Relaxed crystal structures

Bi2NiO4 (P4/ncc), relaxed in r2SCAN+U:
{"group": "P4/ncc", "origin": 2, "cell": {"a": 8.323, "c": 5.905}, "sites": [["Bi", "8f", 0.9167, 0.0833, 0.25], ["Ni", "4c", 0.25, 0.25, 0.0789], ["O", "16g", 0.0499, 0.3537, 0.0868]]}

HgNiO3 (R-3), relaxed in r2SCAN+U:
{"group": "R-3", "cell": {"a": 5.072, "c": 15.341}, "sites": [["Hg", "6c", 0, 0, 0.3687], ["Ni", "6c", 0, 0, 0.1636], ["O", "18f", 0.3251, 0.0537, 0.2343]]}

Cd2NiO4 (P4122), relaxed in r2SCAN+U:
{"group": "P4_122", "cell": {"a": 6.47, "c": 8.007}, "sites": [["Cd", "4a", 0, 0.2725, 0], ["Cd", "4c", 0.2399, 0.2399, 0.375], ["Ni", "4b", 0.5, 0.2762, 0], ["O", "8d", 0.5252, 0.2902, 0.2324], ["O", "8d", 0.2891, 0.0735, 0.0282]]}

HgNiO3 (P63/m), no spin, relaxed in r2SCAN+U:
{"group": "P6_3/m", "cell": {"a": 5.418, "c": 4.829}, "sites": [["Hg", "2c", "1/3", "2/3", 0.25], ["Ni", "2b", 0, 0, 0], ["O", "6h", 0.2801, 0.0428, 0.25]]}

Hg3NiO5 (C2/c), relaxed in r2SCAN+U:
{"group": "C2/c", "cell": {"a": 9.753, "b": 12.473, "c": 4.937, "beta": 118.74}, "sites": [["Hg", "4e", 0, 0.2075, 0.75], ["Hg", "8f", 0.1719, 0.3961, 0.1417], ["Ni", "4e", 0, 0.0554, 0.25], ["O", "8f", 0.1277, 0.17, 0.5049], ["O", "8f", 0.1196, 0.9549, 0.5485], ["O", "4e", 0, 0.4614, 0.75]]}

Cd2NiO4 (C2/m), relaxed in r2SCAN+U:
{"group": "C2/m", "cell": {"a": 10.689, "b": 18.439, "c": 6.307, "beta": 124.09}, "sites": [["Cd", "2b", 0, 0.5, 0], ["Cd", "4e", 0.25, 0.25, 0], ["Cd", "4h", 0, 0.1641, 0.5], ["Cd", "2d", 0, 0.5, 0.5], ["Cd", "4i", 0.1253, 0, 0.3929], ["Cd", "8j", 0.1211, 0.3351, 0.3557], ["Ni", "4g", 0, 0.1588, 0], ["Ni", "8j", 0.2376, 0.0792, 0.0076], ["O", "4i", 0.2429, 0, 0.2056], ["O", "8j", 0.9738, 0.0885, 0.1863], ["O", "4i", 0.7644, 0, 0.1889], ["O", "8j", 0.2167, 0.1514, 0.2025], ["O", "8j", 1.0036, 0.2321, 0.2122], ["O", "8j", 0.7582, 0.1473, 0.2063], ["O", "8j", 0.4485, 0.0823, 0.2066]]}

Pb2NiO4 (P4122), relaxed in r2SCAN+U:
{"group": "P4_122", "cell": {"a": 6.595, "c": 9.398}, "sites": [["Pb", "4a", 0, 0.2694, 0], ["Pb", "4c", 0.2537, 0.2537, 0.375], ["Ni", "4b", 0.5, 0.2634, 0], ["O", "8d", 0.5314, 0.2596, 0.2257], ["O", "8d", 0.2565, 0.0457, -0.014]]}

CdNiO3 (R-3), relaxed in r2SCAN+U:
{"group": "R-3", "cell": {"a": 5.045, "c": 14.779}, "sites": [["Cd", "6c", 0, 0, 0.3662], ["Ni", "6c", 0, 0, 0.1627], ["O", "18f", 0.3222, 0.0481, 0.2371]]}
